Relaxed structures: Fm-3m Pd(111) on P2/c MgWO4(010)

10 cells of Pd(111) on 3 of MgWO4(010), with [1-21] along [001]; the film is strained by +2.9% and +1.3% in the plane and −1.8% along its normal. The learned potential PET-MAD placed the film on the substrate, for up to three pairs of terminations. DFT then relaxed up to 6 Å on each side of the interface, with the rest of the substrate held and the rest of the film rigid, and the same atoms of each slab alone.

The interface (Mg24O96Pd60W24), relaxed in r2SCAN+rVV10:
204
Lattice="0.0375 4.9075 0 -13.974 0 0 0 0 48" pbc="T T F"
O -10.507 2.796 6.795
O -5.849 2.796 6.795
O -1.191 2.796 6.795
O -12.739 4.578 6.791
O -8.081 4.578 6.791
O -3.423 4.578 6.791
Mg -9.313 1.234 7.34
Mg -4.655 1.234 7.34
Mg 0.003 1.234 7.34
W -11.625 3.686 7.854
W -6.967 3.686 7.854
W -2.309 3.686 7.854
O -10.621 0.274 8.374
O -5.963 0.274 8.374
O -1.305 0.274 8.374
O -12.662 2.193 8.376
O -8.004 2.193 8.376
O -3.346 2.193 8.376
O -10.602 2.739 9.558
O -5.944 2.739 9.558
O -1.286 2.739 9.558
O -12.637 4.63 9.554
O -7.979 4.63 9.554
O -3.321 4.63 9.554
W -11.635 1.23 10.025
W -6.977 1.23 10.025
W -2.319 1.23 10.025
Mg -9.288 3.682 10.817
Mg -4.63 3.682 10.817
Mg 0.028 3.682 10.817
O -10.448 0.475 11.127
O -5.79 0.475 11.127
O -1.132 0.475 11.127
O -12.828 1.978 11.126
O -8.17 1.978 11.126
O -3.512 1.978 11.126
O -10.42 2.936 12.486
O -5.762 2.936 12.486
O -1.104 2.936 12.486
O -12.813 4.426 12.486
O -8.155 4.426 12.486
O -3.497 4.426 12.486
Mg -9.307 1.227 12.763
Mg -4.649 1.227 12.763
Mg 0.009 1.227 12.763
W -11.617 3.681 13.595
W -6.959 3.681 13.595
W -2.301 3.681 13.595
O -10.629 0.318 14.022
O -5.971 0.318 14.022
O -1.313 0.318 14.022
O -12.642 2.136 14.022
O -7.984 2.136 14.022
O -3.326 2.136 14.022
O -10.61 2.771 15.233
O -5.952 2.771 15.233
O -1.294 2.771 15.233
O -12.624 4.59 15.233
O -7.966 4.59 15.233
O -3.308 4.59 15.233
W -11.636 1.227 15.661
W -6.978 1.227 15.661
W -2.32 1.227 15.661
Mg -9.288 3.681 16.492
Mg -4.63 3.681 16.492
Mg 0.028 3.681 16.492
O -10.439 0.482 16.77
O -5.781 0.482 16.77
O -1.123 0.482 16.77
O -12.832 1.972 16.77
O -8.174 1.972 16.77
O -3.516 1.972 16.77
O -10.42 2.936 18.137
O -5.762 2.936 18.137
O -1.104 2.936 18.137
O -12.813 4.426 18.137
O -8.155 4.426 18.137
O -3.497 4.426 18.137
Mg -9.307 1.227 18.414
Mg -4.649 1.227 18.414
Mg 0.009 1.227 18.414
W -11.617 3.681 19.246
W -6.959 3.681 19.246
W -2.301 3.681 19.246
O -10.629 0.318 19.674
O -5.971 0.318 19.674
O -1.313 0.318 19.674
O -12.642 2.136 19.674
O -7.984 2.136 19.674
O -3.326 2.136 19.674
O -10.61 2.771 20.884
O -5.952 2.771 20.884
O -1.294 2.771 20.884
O -12.624 4.59 20.884
O -7.966 4.59 20.884
O -3.308 4.59 20.884
W -11.636 1.227 21.312
W -6.978 1.227 21.312
W -2.32 1.227 21.312
Mg -9.288 3.681 22.144
Mg -4.63 3.681 22.144
Mg 0.028 3.681 22.144
O -10.439 0.482 22.421
O -5.781 0.482 22.421
O -1.123 0.482 22.421
O -12.832 1.972 22.421
O -8.174 1.972 22.421
O -3.516 1.972 22.421
O -10.435 2.932 23.791
O -5.766 2.938 23.796
O -1.109 2.939 23.801
O -12.81 4.422 23.8
O -8.152 4.423 23.796
O -3.484 4.43 23.791
Mg -9.309 1.225 24.082
Mg -4.65 1.227 24.084
Mg 0.008 1.226 24.082
W -11.621 3.671 24.907
W -6.961 3.678 24.903
W -2.299 3.689 24.907
O -10.629 0.295 25.338
O -5.972 0.304 25.342
O -1.311 0.316 25.347
O -12.647 2.138 25.344
O -7.984 2.143 25.336
O -3.328 2.158 25.338
O -10.585 2.74 26.531
O -5.943 2.752 26.547
O -7.979 4.6 26.546
O -3.336 4.619 26.532
O -1.27 2.758 26.558
O -12.654 4.603 26.555
W -11.633 1.215 26.984
W -6.981 1.223 26.999
W -2.327 1.238 26.987
Mg -9.285 3.673 27.703
Mg -4.639 3.687 27.695
Mg 0.024 3.681 27.775
O -10.499 0.36 28.086
O -5.828 0.406 28.101
O -1.233 0.379 28.117
O -8.143 2.042 28.082
O -12.73 2.078 28.107
O -3.472 2.086 28.081
Pd -4.99 0.015 30.242
Pd -11.972 2.443 30.247
Pd -3.534 2.432 30.234
Pd -10.513 4.868 30.232
Pd -2.088 4.884 30.231
Pd -9.101 2.399 30.261
Pd -13.288 4.893 30.346
Pd -7.738 4.866 30.34
Pd -6.317 2.498 30.354
Pd -0.751 2.476 30.355
Pd -3.511 4.067 32.405
Pd -13.315 1.625 32.537
Pd -10.528 1.596 32.451
Pd -7.722 1.619 32.531
Pd -4.917 1.617 32.504
Pd -2.154 1.599 32.499
Pd -11.877 4.045 32.478
Pd -9.117 4.04 32.482
Pd -6.296 4.092 32.532
Pd -0.724 4.083 32.528
Pd -3.53 0.748 34.66
Pd -11.901 0.76 34.666
Pd -9.127 0.764 34.664
Pd -6.317 0.784 34.69
Pd -0.738 0.781 34.687
Pd -13.286 3.24 34.686
Pd -10.493 3.207 34.657
Pd -7.702 3.237 34.684
Pd -4.887 3.233 34.665
Pd -2.127 3.224 34.66
Pd -11.89 2.379 36.851
Pd -9.095 2.379 36.851
Pd -6.3 2.379 36.851
Pd -3.506 2.379 36.851
Pd -0.711 2.379 36.851
Pd -13.269 4.833 36.851
Pd -10.474 4.833 36.851
Pd -7.679 4.833 36.851
Pd -4.884 4.833 36.851
Pd -2.089 4.833 36.851
Pd -13.289 1.552 39.031
Pd -10.494 1.552 39.031
Pd -7.699 1.552 39.031
Pd -4.904 1.552 39.031
Pd -2.11 1.552 39.031
Pd -11.873 4.006 39.031
Pd -9.078 4.006 39.031
Pd -6.283 4.006 39.031
Pd -3.488 4.006 39.031
Pd -0.694 4.006 39.031
Pd -11.893 0.731 41.238
Pd -9.098 0.731 41.238
Pd -6.303 0.731 41.238
Pd -3.508 0.731 41.238
Pd -0.713 0.731 41.238
Pd -13.271 3.185 41.238
Pd -10.476 3.185 41.238
Pd -7.682 3.185 41.238
Pd -4.887 3.185 41.238
Pd -2.092 3.185 41.238

The strained slab of Fm-3m Pd(111) alone (Pd60), relaxed in r2SCAN+rVV10:
60
Lattice="0.0375 4.9075 0 -13.974 0 0 0 0 24" pbc="T T F"
Pd -13.341 0.003 6.525
Pd -10.547 0.002 6.524
Pd -7.752 0.001 6.524
Pd -2.162 0.004 6.526
Pd -11.927 2.457 6.525
Pd -9.131 2.455 6.525
Pd -6.334 2.452 6.524
Pd -3.541 2.455 6.525
Pd -0.746 2.456 6.524
Pd -4.919 4.904 6.527
Pd -13.321 1.616 8.732
Pd -10.526 1.616 8.732
Pd -7.731 1.614 8.732
Pd -4.936 1.616 8.732
Pd -2.141 1.617 8.733
Pd -11.904 4.071 8.733
Pd -9.11 4.068 8.731
Pd -6.316 4.068 8.732
Pd -3.521 4.071 8.732
Pd -0.726 4.069 8.732
Pd -11.92 0.776 10.909
Pd -9.125 0.773 10.909
Pd -6.33 0.775 10.909
Pd -3.536 0.777 10.909
Pd -0.741 0.775 10.909
Pd -13.299 3.23 10.909
Pd -10.504 3.228 10.909
Pd -7.71 3.228 10.909
Pd -4.915 3.229 10.909
Pd -2.12 3.23 10.909
Pd -11.897 2.392 13.089
Pd -9.102 2.392 13.089
Pd -6.308 2.392 13.089
Pd -3.513 2.392 13.089
Pd -0.718 2.392 13.089
Pd -13.276 4.846 13.089
Pd -10.481 4.846 13.089
Pd -7.686 4.846 13.089
Pd -4.891 4.846 13.089
Pd -2.097 4.846 13.089
Pd -13.296 1.566 15.269
Pd -10.501 1.566 15.269
Pd -7.706 1.566 15.269
Pd -4.912 1.566 15.269
Pd -2.117 1.566 15.269
Pd -11.88 4.019 15.269
Pd -9.085 4.019 15.269
Pd -6.29 4.019 15.269
Pd -3.496 4.019 15.269
Pd -0.701 4.019 15.269
Pd -11.9 0.744 17.476
Pd -9.105 0.744 17.476
Pd -6.31 0.744 17.476
Pd -3.515 0.744 17.476
Pd -0.721 0.744 17.476
Pd -13.278 3.198 17.476
Pd -10.484 3.198 17.476
Pd -7.689 3.198 17.476
Pd -4.894 3.198 17.476
Pd -2.099 3.198 17.476
